Relaxed structures: Fm-3m Pd(100) on I4/mmm Sr2ZnN2(001)

10 cells of Pd(100) on 5 of Sr2ZnN2(001), with [021] along [2-10]; the film is strained by −1.4% and −1.4% in the plane and +2.3% along its normal. The learned potential PET-MAD placed the film on the substrate, for up to three pairs of terminations. DFT then relaxed up to 6 Å on each side of the interface, with the rest of the substrate held and the rest of the film rigid, and the same atoms of each slab alone.

The interface (N40Pd60Sr40Zn20), relaxed in r2SCAN+rVV10:
160
Lattice="3.8412 7.6824 0 -7.6824 3.8412 0 0 0 50.4" pbc="T T F"
Sr -7.677 3.843 7.402
Sr -3.836 3.843 7.402
Sr 0.005 3.843 7.402
Sr -3.836 7.684 7.402
Sr 0.005 7.684 7.402
N -1.917 1.92 7.691
N -5.758 5.762 7.691
N -1.917 5.762 7.691
N 1.924 5.762 7.691
N -1.917 9.603 7.691
Zn -1.919 1.922 9.512
Zn -5.76 5.763 9.512
Zn -1.919 5.763 9.512
Zn 1.922 5.763 9.512
Zn -1.919 9.604 9.512
N -1.922 1.92 11.336
N -5.763 5.762 11.336
N -1.922 5.762 11.336
N 1.92 5.762 11.336
N -1.922 9.603 11.336
Sr -3.845 3.841 11.518
Sr -0.004 3.841 11.518
Sr -3.845 7.682 11.518
Sr -0.004 7.682 11.518
Sr 3.837 7.682 11.518
Sr -1.921 1.921 13.862
Sr -5.762 5.762 13.862
Sr -1.921 5.762 13.862
Sr 1.921 5.762 13.862
Sr -1.921 9.603 13.862
N 0 0 14.058
N -3.841 3.841 14.058
N 0 3.841 14.058
N -3.841 7.682 14.058
N 0 7.682 14.058
Zn 0 0 15.884
Zn -3.841 3.841 15.884
Zn 0 3.841 15.884
Zn -3.841 7.682 15.884
Zn 0 7.682 15.884
N 0 0 17.711
N -3.841 3.841 17.711
N 0 3.841 17.711
N -3.841 7.682 17.711
N 0 7.682 17.711
Sr -1.921 1.921 17.907
Sr -5.762 5.762 17.907
Sr -1.921 5.762 17.907
Sr 1.921 5.762 17.907
Sr -1.921 9.603 17.907
Sr 0 0 20.254
Sr -3.841 3.841 20.254
Sr 0 3.841 20.254
Sr -3.841 7.682 20.254
Sr 0 7.682 20.254
N -1.921 1.921 20.45
N -5.762 5.762 20.45
N -1.921 5.762 20.45
N 1.921 5.762 20.45
N -1.921 9.603 20.45
Zn -1.921 1.921 22.276
Zn -5.762 5.762 22.276
Zn -1.921 5.762 22.276
Zn 1.921 5.762 22.276
Zn -1.921 9.603 22.276
N -1.921 1.921 24.102
N -5.762 5.762 24.102
N -1.921 5.762 24.102
N 1.921 5.762 24.102
N -1.921 9.603 24.102
Sr 0 0 24.299
Sr -3.841 3.841 24.299
Sr 0 3.841 24.299
Sr -3.841 7.682 24.299
Sr 0 7.682 24.299
Sr -1.912 1.92 26.644
Sr -5.763 5.77 26.644
Sr -1.921 5.752 26.645
Sr 1.91 5.76 26.645
Sr -1.921 9.602 26.618
N 0 3.841 26.689
N -7.68 3.839 26.859
N -3.843 3.837 26.859
N -3.841 7.684 26.859
N -0.004 7.683 26.859
Zn -0.003 3.838 28.497
Zn -7.627 3.822 28.678
Zn -3.861 3.779 28.678
Zn -3.827 7.738 28.679
Zn -0.062 7.697 28.678
N -0.007 3.834 30.272
N -7.67 3.844 30.5
N -3.839 3.816 30.5
N -3.86 7.698 30.5
N -0.028 7.665 30.5
Sr -1.927 9.598 30.517
Sr -1.819 1.899 30.72
Sr -1.942 5.649 30.72
Sr 1.808 5.772 30.72
Sr -5.752 5.863 30.72
Pd -4.092 3.282 32.551
Pd -7.137 3.591 32.551
Pd -0.561 7.921 32.551
Pd -3.603 8.229 32.552
Pd -3.85 5.755 33.324
Pd 1.912 7.675 33.324
Pd 1.106 2.306 33.398
Pd -1.537 2.719 33.399
Pd 1.52 4.949 33.398
Pd -1.124 5.363 33.399
Pd -1.928 9.598 34.316
Pd -5.438 4.401 35.062
Pd -2.262 7.111 35.061
Pd 0.558 9.263 35.062
Pd -4.414 9.929 35.061
Pd -0.41 1.075 35.211
Pd -2.768 4.235 35.211
Pd 0.393 6.593 35.211
Pd -4.933 7.274 35.211
Pd -0.009 3.834 35.324
Pd -1.603 2.674 37.137
Pd -4.29 3.057 37.115
Pd 1.585 4.995 37.137
Pd -1.17 5.428 37.137
Pd -3.85 5.755 37.125
Pd -6.531 6.081 37.137
Pd 1.912 7.675 37.125
Pd -0.786 8.115 37.115
Pd -3.411 8.453 37.115
Pd -3.073 11.077 37.115
Pd -0.394 1.145 39.119
Pd -0.009 3.833 39.119
Pd -2.698 4.218 39.119
Pd -5.387 4.602 39.119
Pd 3.064 6.138 39.119
Pd 0.375 6.522 39.119
Pd -2.314 6.906 39.119
Pd -5.003 7.29 39.119
Pd 0.759 9.211 39.119
Pd -1.93 9.595 39.119
Pd 1.139 2.291 41.098
Pd -1.55 2.675 41.098
Pd -4.239 3.059 41.098
Pd 1.523 4.98 41.098
Pd -1.166 5.364 41.098
Pd -3.855 5.748 41.098
Pd 1.907 7.669 41.098
Pd -0.782 8.053 41.098
Pd -3.471 8.437 41.098
Pd -3.087 11.126 41.098
Pd -0.398 1.139 43.066
Pd -0.013 3.828 43.066
Pd -2.702 4.212 43.066
Pd -5.391 4.597 43.066
Pd 3.059 6.133 43.066
Pd 0.371 6.517 43.066
Pd -2.318 6.901 43.066
Pd -5.007 7.285 43.066
Pd 0.755 9.206 43.066
Pd -1.934 9.59 43.066

The strained slab of Fm-3m Pd(100) alone (Pd60), relaxed in r2SCAN+rVV10:
60
Lattice="3.8412 7.6824 0 -7.6824 3.8412 0 0 0 23.04" pbc="T T F"
Pd 1.143 2.298 6.566
Pd -1.546 2.684 6.565
Pd -4.236 3.065 6.565
Pd 1.525 4.988 6.564
Pd -1.163 5.37 6.566
Pd -3.851 5.754 6.564
Pd 1.909 7.678 6.566
Pd -0.781 8.059 6.564
Pd -3.47 8.442 6.567
Pd -3.084 11.132 6.565
Pd -0.396 1.145 8.541
Pd -0.012 3.834 8.542
Pd -2.701 4.217 8.542
Pd -5.39 4.602 8.541
Pd 3.06 6.139 8.542
Pd 0.371 6.523 8.541
Pd -2.318 6.906 8.543
Pd -5.006 7.291 8.543
Pd 0.756 9.211 8.541
Pd -1.933 9.595 8.542
Pd 1.139 2.297 10.527
Pd -1.55 2.681 10.528
Pd -4.239 3.064 10.527
Pd 1.523 4.987 10.528
Pd -1.165 5.369 10.528
Pd -3.854 5.753 10.528
Pd 1.907 7.675 10.527
Pd -0.782 8.058 10.528
Pd -3.471 8.442 10.528
Pd -3.087 11.132 10.528
Pd -0.398 1.143 12.505
Pd -0.014 3.832 12.505
Pd -2.703 4.216 12.505
Pd -5.392 4.601 12.505
Pd 3.059 6.137 12.505
Pd 0.37 6.521 12.505
Pd -2.319 6.905 12.505
Pd -5.008 7.289 12.505
Pd 0.754 9.21 12.505
Pd -1.935 9.594 12.505
Pd 1.134 2.29 14.485
Pd -1.555 2.674 14.485
Pd -4.244 3.058 14.485
Pd 1.518 4.979 14.485
Pd -1.171 5.363 14.485
Pd -3.86 5.747 14.485
Pd 1.902 7.668 14.485
Pd -0.787 8.052 14.485
Pd -3.476 8.436 14.485
Pd -3.091 11.125 14.485
Pd -0.402 1.138 16.453
Pd -0.018 3.827 16.453
Pd -2.707 4.211 16.453
Pd -5.396 4.595 16.453
Pd 3.055 6.132 16.453
Pd 0.366 6.516 16.453
Pd -2.323 6.9 16.453
Pd -5.012 7.284 16.453
Pd 0.75 9.205 16.453
Pd -1.939 9.589 16.453
